Relaxed structures: Fm-3m Ca(100) on P63/mmc BaAgP(10-10)

5 cells of Ca(100) on 2 of BaAgP(10-10), with [031] along [0001]; the film is strained by +2.1% and +0.9% in the plane and −2.3% along its normal. The learned potential PET-MAD placed the film on the substrate, for up to three pairs of terminations. DFT then relaxed up to 6 Å on each side of the interface, with the rest of the substrate held and the rest of the film rigid, and the same atoms of each slab alone.

The interface (Ag24Ba24Ca25P24), relaxed in r2SCAN+rVV10:
97
Lattice="0 8.8647 0 -8.9675 0 0 0 0 50.4" pbc="T T F"
Ag -6.724 6.646 7.159
Ag -2.241 6.646 7.159
P -8.966 6.645 8.124
P -4.482 6.645 8.124
Ba -6.721 0.033 9.439
Ba -2.237 0.033 9.439
Ba -6.726 4.402 9.441
Ba -2.243 4.402 9.441
P -4.483 2.22 10.664
P 0 2.22 10.664
Ag -4.485 6.648 10.698
Ag -0.002 6.648 10.698
Ag -6.721 2.215 12.015
Ag -2.237 2.215 12.015
P -6.727 6.653 11.967
P -2.243 6.653 11.967
Ba -4.484 0 13.294
Ba 0 0 13.294
Ba -4.484 4.432 13.294
Ba 0 4.432 13.294
P -6.726 2.216 14.588
P -2.242 2.216 14.588
Ag -6.726 6.649 14.588
Ag -2.242 6.649 14.588
Ag -4.484 2.216 15.882
Ag 0 2.216 15.882
P -4.484 6.649 15.882
P 0 6.649 15.882
Ba -6.726 0 17.177
Ba -2.242 0 17.177
Ba -6.726 4.432 17.177
Ba -2.242 4.432 17.177
P -4.484 2.216 18.471
P 0 2.216 18.471
Ag -4.484 6.649 18.471
Ag 0 6.649 18.471
Ag -6.726 2.216 19.765
Ag -2.242 2.216 19.765
P -6.726 6.649 19.765
P -2.242 6.649 19.765
Ba -4.484 0 21.06
Ba 0 0 21.06
Ba -4.484 4.432 21.06
Ba 0 4.432 21.06
P -6.726 2.216 22.354
P -2.242 2.216 22.354
Ag -6.726 6.649 22.354
Ag -2.242 6.649 22.354
Ag -4.484 2.216 23.648
Ag 0 2.216 23.648
P -4.484 6.649 23.648
P 0 6.649 23.648
Ba -6.726 0 24.943
Ba -2.242 0 24.943
Ba -6.726 4.432 24.943
Ba -2.242 4.432 24.943
P -0.008 2.217 26.25
Ag -4.477 6.664 26.247
Ag -0.003 6.655 26.242
P -4.471 2.217 26.261
Ag -6.722 2.243 27.459
Ag -2.235 2.186 27.532
P -6.718 6.64 27.548
P -2.242 6.659 27.559
Ba -0.014 4.438 28.8
Ba -4.505 4.466 28.821
Ba -8.902 8.843 28.846
Ba -4.508 0.028 28.884
P -6.761 2.254 29.983
P -2.242 2.038 30.113
Ag -0.349 2.715 31.768
Ag -6.546 4.051 31.849
Ca -1.946 0.083 32.312
Ca -3.486 3.286 32.339
Ca -6.899 1.185 32.511
Ca -0.016 5.569 32.733
Ca -5.251 6.707 32.69
Ca -0.771 2.558 35.043
Ca -6.241 4.187 35.075
Ca -4.358 0.71 35.286
Ca -2.618 6.088 35.303
Ca -8.006 7.888 35.353
Ca -7.087 1.64 37.901
Ca -3.501 3.413 37.901
Ca -8.881 5.186 37.901
Ca -5.294 6.959 37.901
Ca -1.707 8.732 37.901
Ca -4.397 0.749 40.593
Ca -0.81 2.522 40.593
Ca -6.191 4.295 40.593
Ca -2.603 6.067 40.593
Ca -7.984 7.84 40.593
Ca -7.084 1.629 43.214
Ca -3.497 3.401 43.214
Ca -8.877 5.174 43.214
Ca -5.29 6.947 43.214
Ca -1.703 8.72 43.214

The strained slab of Fm-3m Ca(100) alone (Ca25), relaxed in r2SCAN+rVV10:
25
Lattice="0 8.8647 0 -8.9675 0 0 0 0 24" pbc="T T F"
Ca -7.079 1.626 6.688
Ca -3.492 3.399 6.688
Ca -8.872 5.172 6.688
Ca -5.285 6.945 6.688
Ca -1.698 8.718 6.688
Ca -4.392 0.746 9.308
Ca -0.805 2.519 9.308
Ca -6.186 4.292 9.308
Ca -2.599 6.065 9.308
Ca -7.979 7.838 9.308
Ca -7.083 1.638 11.999
Ca -3.496 3.411 11.999
Ca -8.876 5.184 11.999
Ca -5.289 6.957 11.999
Ca -1.702 8.73 11.999
Ca -4.392 0.747 14.692
Ca -0.805 2.519 14.692
Ca -6.186 4.292 14.692
Ca -2.599 6.065 14.692
Ca -7.979 7.838 14.692
Ca -7.079 1.627 17.312
Ca -3.492 3.399 17.312
Ca -8.873 5.172 17.312
Ca -5.286 6.945 17.312
Ca -1.699 8.718 17.312
